Relaxed structures: Sc2FeAl4Ge2

Films of Sc2FeAl4Ge2 with (100) faces were cut to different thicknesses. Each has the bulk's composition, and bare surfaces. Indices refer to the conventional cell of the ordered crystal (I4/mmm). The in-plane lattice was held at the bulk's, and all atoms relaxed.

The (100) surface of Sc2FeAl4Ge2 (I4/mmm), 4.0 Å film, spin-polarized, relaxed in r2SCAN (VASP):
18
Lattice="18.8681 0 0 0 4.0206 0 0 0 14.9952" pbc="T T F"
Al 7.999 0 6.231
Al 10.869 0 6.231
Fe 9.434 2.01 6.192
Sc 5.846 2.01 6.534
Sc 13.022 2.01 6.534
Ge 3.033 2.01 6.602
Ge 15.835 2.01 6.602
Al 1.323 0 6.698
Al 17.545 0 6.698
Al 8.111 2.01 8.297
Al 10.757 2.01 8.297
Ge 6.401 0 8.393
Ge 12.467 0 8.393
Sc 3.588 0 8.462
Sc 15.28 0 8.462
Fe 0 0 8.803
Al 1.435 2.01 8.764
Al 17.434 2.01 8.764

The (100) surface of Sc2FeAl4Ge2 (I4/mmm), 4.0 Å film, spin-polarized, relaxed in PBEsol (VASP):
18
Lattice="18.8888 0 0 0 3.9903 0 0 0 14.9952" pbc="T T F"
Al 8.077 0 6.328
Al 10.812 0 6.328
Fe 9.444 1.995 6.301
Ge 3.083 1.995 6.585
Sc 5.861 1.995 6.603
Sc 13.027 1.995 6.603
Ge 15.806 1.995 6.585
Al 1.327 0 6.671
Al 17.562 0 6.671
Al 8.118 1.995 8.324
Al 10.771 1.995 8.324
Sc 3.583 0 8.392
Ge 6.361 0 8.411
Ge 12.528 0 8.411
Sc 15.306 0 8.392
Fe 0 0 8.694
Al 1.368 1.995 8.667
Al 17.521 1.995 8.667

The (100) surface of Sc2FeAl4Ge2 (I4/mmm), 6.0 Å film, relaxed in r2SCAN (VASP):
27
Lattice="18.8681 0 0 0 4.0206 0 0 0 16.9905" pbc="T T F"
Ge 3.048 2.01 6.395
Ge 15.82 2.01 6.395
Al 1.422 0 6.543
Al 8.1 0 6.452
Al 10.768 0 6.452
Al 17.446 0 6.543
Fe 9.434 2.01 6.453
Sc 5.898 2.01 6.655
Sc 12.97 2.01 6.655
Fe 0 0 8.495
Sc 3.5 0 8.495
Ge 6.208 0 8.495
Ge 12.66 0 8.495
Sc 15.368 0 8.495
Al 1.346 2.01 8.495
Al 8.194 2.01 8.495
Al 10.674 2.01 8.495
Al 17.522 2.01 8.495
Sc 5.898 2.01 10.336
Sc 12.97 2.01 10.336
Al 1.422 0 10.448
Al 17.446 0 10.448
Al 8.1 0 10.538
Al 10.768 0 10.538
Fe 9.434 2.01 10.537
Ge 3.048 2.01 10.596
Ge 15.82 2.01 10.596

The (100) surface of Sc2FeAl4Ge2 (I4/mmm), 6.0 Å film, relaxed in PBEsol (VASP):
27
Lattice="18.8888 0 0 0 3.9903 0 0 0 16.9905" pbc="T T F"
Al 8.098 0 6.443
Al 10.791 0 6.443
Ge 3.078 1.995 6.4
Ge 15.811 1.995 6.4
Al 1.41 0 6.53
Al 17.479 0 6.53
Fe 9.444 1.995 6.456
Sc 5.884 1.995 6.681
Sc 13.005 1.995 6.681
Fe 0 0 8.495
Sc 3.509 0 8.495
Ge 6.209 0 8.495
Ge 12.679 0 8.495
Sc 15.38 0 8.495
Al 1.356 1.995 8.495
Al 8.195 1.995 8.495
Al 10.694 1.995 8.495
Al 17.533 1.995 8.495
Sc 5.884 1.995 10.31
Sc 13.005 1.995 10.31
Al 1.41 0 10.461
Al 8.098 0 10.547
Al 10.791 0 10.547
Al 17.479 0 10.461
Fe 9.444 1.995 10.535
Ge 3.078 1.995 10.591
Ge 15.811 1.995 10.591

The (100) surface of Sc2FeAl4Ge2 (I4/mmm), 8.0 Å film, spin-polarized, relaxed in r2SCAN (VASP) (doubtful):
36
Lattice="18.8681 0 0 0 4.0206 0 0 0 18.9857" pbc="T T F"
Al 7.997 0 6.364
Al 10.871 0 6.364
Ge 3.057 2.01 6.408
Fe 9.434 2.01 6.375
Ge 15.811 2.01 6.408
Al 1.426 0 6.505
Al 17.442 0 6.505
Sc 5.858 2.01 6.645
Sc 13.01 2.01 6.645
Al 1.318 2.01 8.432
Al 17.55 2.01 8.432
Fe 0 0 8.454
Sc 3.494 0 8.534
Ge 6.241 0 8.49
Ge 12.627 0 8.49
Sc 15.374 0 8.534
Al 8.146 2.01 8.492
Al 10.722 2.01 8.492
Al 1.288 0 10.494
Al 17.58 0 10.494
Ge 3.193 2.01 10.496
Sc 5.94 2.01 10.452
Fe 9.434 2.01 10.531
Sc 12.928 2.01 10.452
Ge 15.675 2.01 10.496
Al 8.116 0 10.553
Al 10.752 0 10.553
Sc 3.576 0 12.341
Sc 15.292 0 12.341
Al 8.008 2.01 12.481
Al 10.86 2.01 12.481
Fe 0 0 12.611
Ge 6.377 0 12.578
Ge 12.491 0 12.578
Al 1.437 2.01 12.622
Al 17.431 2.01 12.622

The (100) surface of Sc2FeAl4Ge2 (I4/mmm), 8.0 Å film, spin-polarized, relaxed in PBEsol (VASP):
36
Lattice="18.8888 0 0 0 3.9903 0 0 0 18.9857" pbc="T T F"
Ge 3.132 1.995 6.42
Ge 15.757 1.995 6.42
Al 1.463 0 6.488
Al 8.098 0 6.473
Al 10.791 0 6.473
Al 17.426 0 6.488
Fe 9.444 1.995 6.464
Sc 5.908 1.995 6.711
Sc 12.981 1.995 6.711
Fe 0 0 8.381
Al 1.319 1.995 8.399
Al 17.57 1.995 8.399
Sc 3.509 0 8.539
Ge 6.237 0 8.523
Ge 12.652 0 8.523
Sc 15.38 0 8.539
Al 8.191 1.995 8.524
Al 10.698 1.995 8.524
Sc 5.936 1.995 10.446
Sc 12.953 1.995 10.446
Al 1.254 0 10.461
Al 17.635 0 10.461
Ge 3.207 1.995 10.462
Ge 15.682 1.995 10.462
Al 8.126 0 10.587
Al 10.763 0 10.587
Fe 9.444 1.995 10.605
Sc 3.537 0 12.275
Sc 15.352 0 12.275
Fe 0 0 12.521
Al 1.347 1.995 12.513
Al 7.981 1.995 12.497
Al 10.908 1.995 12.497
Al 17.542 1.995 12.513
Ge 6.312 0 12.566
Ge 12.577 0 12.566
